Relaxed crystal structures

Sr4FeSnO8 (P4/mmm), relaxed in r2SCAN:
{"group": "P4/mmm", "cell": {"a": 3.966, "c": 12.458}, "sites": [["Sr", "2g", 0, 0, 0.3476], ["Sr", "2h", 0.5, 0.5, 0.1362], ["Fe", "1a", 0, 0, 0], ["Sn", "1d", 0.5, 0.5, 0.5], ["O", "2e", 0, 0.5, 0.5], ["O", "2f", 0, 0.5, 0], ["O", "2g", 0, 0, 0.1512], ["O", "2h", 0.5, 0.5, 0.3327]]}

Sr4FeRuO8 (P4/mmm), relaxed in r2SCAN:
{"group": "P4/mmm", "cell": {"a": 3.867, "c": 12.553}, "sites": [["Sr", "2g", 0, 0, 0.3498], ["Sr", "2h", 0.5, 0.5, 0.139], ["Fe", "1a", 0, 0, 0], ["Ru", "1d", 0.5, 0.5, 0.5], ["O", "2e", 0, 0.5, 0.5], ["O", "2f", 0, 0.5, 0], ["O", "2g", 0, 0, 0.1549], ["O", "2h", 0.5, 0.5, 0.3369]]}

Sr2FeRuO6 (P4/mmm), relaxed in r2SCAN:
{"group": "P4/mmm", "cell": {"a": 3.873, "c": 7.968}, "sites": [["Sr", "2h", 0.5, 0.5, 0.2351], ["Fe", "1a", 0, 0, 0], ["Ru", "1b", 0, 0, 0.5], ["O", "2e", 0, 0.5, 0.5], ["O", "2f", 0, 0.5, 0], ["O", "2g", 0, 0, 0.2552]]}

Sr2FeRuO6 (P4/mmm), relaxed in r2SCAN:
{"group": "P4/mmm", "cell": {"a": 5.581, "c": 3.88}, "sites": [["Sr", "2e", 0, 0.5, 0.5], ["Fe", "1a", 0, 0, 0], ["Ru", "1c", 0.5, 0.5, 0], ["O", "4j", 0.2552, 0.2552, 0], ["O", "1b", 0, 0, 0.5], ["O", "1d", 0.5, 0.5, 0.5]]}

Sr2FeRhO6 (P4/mmm), relaxed in r2SCAN:
{"group": "P4/mmm", "cell": {"a": 5.522, "c": 3.856}, "sites": [["Sr", "2e", 0, 0.5, 0.5], ["Fe", "1a", 0, 0, 0], ["Rh", "1c", 0.5, 0.5, 0], ["O", "4j", 0.2467, 0.2467, 0], ["O", "1b", 0, 0, 0.5], ["O", "1d", 0.5, 0.5, 0.5]]}

Sr2NiFeO6 (P4/mmm), relaxed in r2SCAN:
{"group": "P4/mmm", "cell": {"a": 5.36, "c": 3.82}, "sites": [["Sr", "2e", 0, 0.5, 0.5], ["Fe", "1a", 0, 0, 0], ["Ni", "1c", 0.5, 0.5, 0], ["O", "4j", 0.246, 0.246, 0], ["O", "1b", 0, 0, 0.5], ["O", "1d", 0.5, 0.5, 0.5]]}

Sr3Fe2RuO8 (P4/mmm), relaxed in r2SCAN:
{"group": "P4/mmm", "cell": {"a": 3.883, "c": 11.744}, "sites": [["Sr", "2h", 0.5, 0.5, 0.1793], ["Sr", "1d", 0.5, 0.5, 0.5], ["Ru", "1a", 0, 0, 0], ["Fe", "2g", 0, 0, 0.3302], ["O", "2f", 0, 0.5, 0], ["O", "2g", 0, 0, 0.1715], ["O", "4i", 0, 0.5, 0.3571]]}

Sr2FeAlO6 (P4/mmm), relaxed in r2SCAN:
{"group": "P4/mmm", "cell": {"a": 5.35, "c": 3.784}, "sites": [["Sr", "2e", 0, 0.5, 0.5], ["Fe", "1a", 0, 0, 0], ["Al", "1c", 0.5, 0.5, 0], ["O", "4j", 0.244, 0.244, 0], ["O", "1b", 0, 0, 0.5], ["O", "1d", 0.5, 0.5, 0.5]]}

Sr4FeAlO8 (P4/mmm), relaxed in r2SCAN:
{"group": "P4/mmm", "cell": {"a": 3.803, "c": 12.453}, "sites": [["Sr", "2g", 0, 0, 0.3601], ["Sr", "2h", 0.5, 0.5, 0.1457], ["Fe", "1a", 0, 0, 0], ["Al", "1d", 0.5, 0.5, 0.5], ["O", "2e", 0, 0.5, 0.5], ["O", "2f", 0, 0.5, 0], ["O", "2g", 0, 0, 0.1502], ["O", "2h", 0.5, 0.5, 0.3413]]}

Sr4FeScO8 (P4/mmm), relaxed in r2SCAN:
{"group": "P4/mmm", "cell": {"a": 3.949, "c": 12.556}, "sites": [["Sr", "2g", 0, 0, 0.3544], ["Sr", "2h", 0.5, 0.5, 0.1383], ["Fe", "1a", 0, 0, 0], ["Sc", "1d", 0.5, 0.5, 0.5], ["O", "2e", 0, 0.5, 0.5], ["O", "2f", 0, 0.5, 0], ["O", "2g", 0, 0, 0.1459], ["O", "2h", 0.5, 0.5, 0.3269]]}

Sr2FeIrO6 (P4/mmm), relaxed in r2SCAN:
{"group": "P4/mmm", "cell": {"a": 5.586, "c": 3.86}, "sites": [["Sr", "2e", 0, 0.5, 0.5], ["Fe", "1a", 0, 0, 0], ["Ir", "1c", 0.5, 0.5, 0], ["O", "4j", 0.2512, 0.2512, 0], ["O", "1b", 0, 0, 0.5], ["O", "1d", 0.5, 0.5, 0.5]]}

Sr2FeRhO6 (I4/m), relaxed in r2SCAN:
{"group": "I4/m", "cell": {"a": 5.524, "c": 7.848}, "sites": [["Sr", "4d", 0, 0.5, 0.25], ["Fe", "2a", 0, 0, 0], ["Rh", "2b", 0, 0, 0.5], ["O", "4e", 0, 0, 0.2502], ["O", "8h", 0.277, 0.2255, 0]]}

Sr2FeRhO6 (P-6m2), relaxed in r2SCAN:
{"group": "P-6m2", "cell": {"a": 5.484, "c": 9.325}, "sites": [["Sr", "2g", 0, 0, 0.255], ["Sr", "1c", "1/3", "2/3", 0], ["Sr", "1f", "2/3", "1/3", 0.5], ["Rh", "2h", "1/3", "2/3", 0.3592], ["Fe", "2i", "2/3", "1/3", 0.1348], ["O", "3j", 0.8152, 0.1848, 0], ["O", "3k", 0.1745, 0.8255, 0.5], ["O", "6n", 0.5055, 0.4945, 0.2369]]}
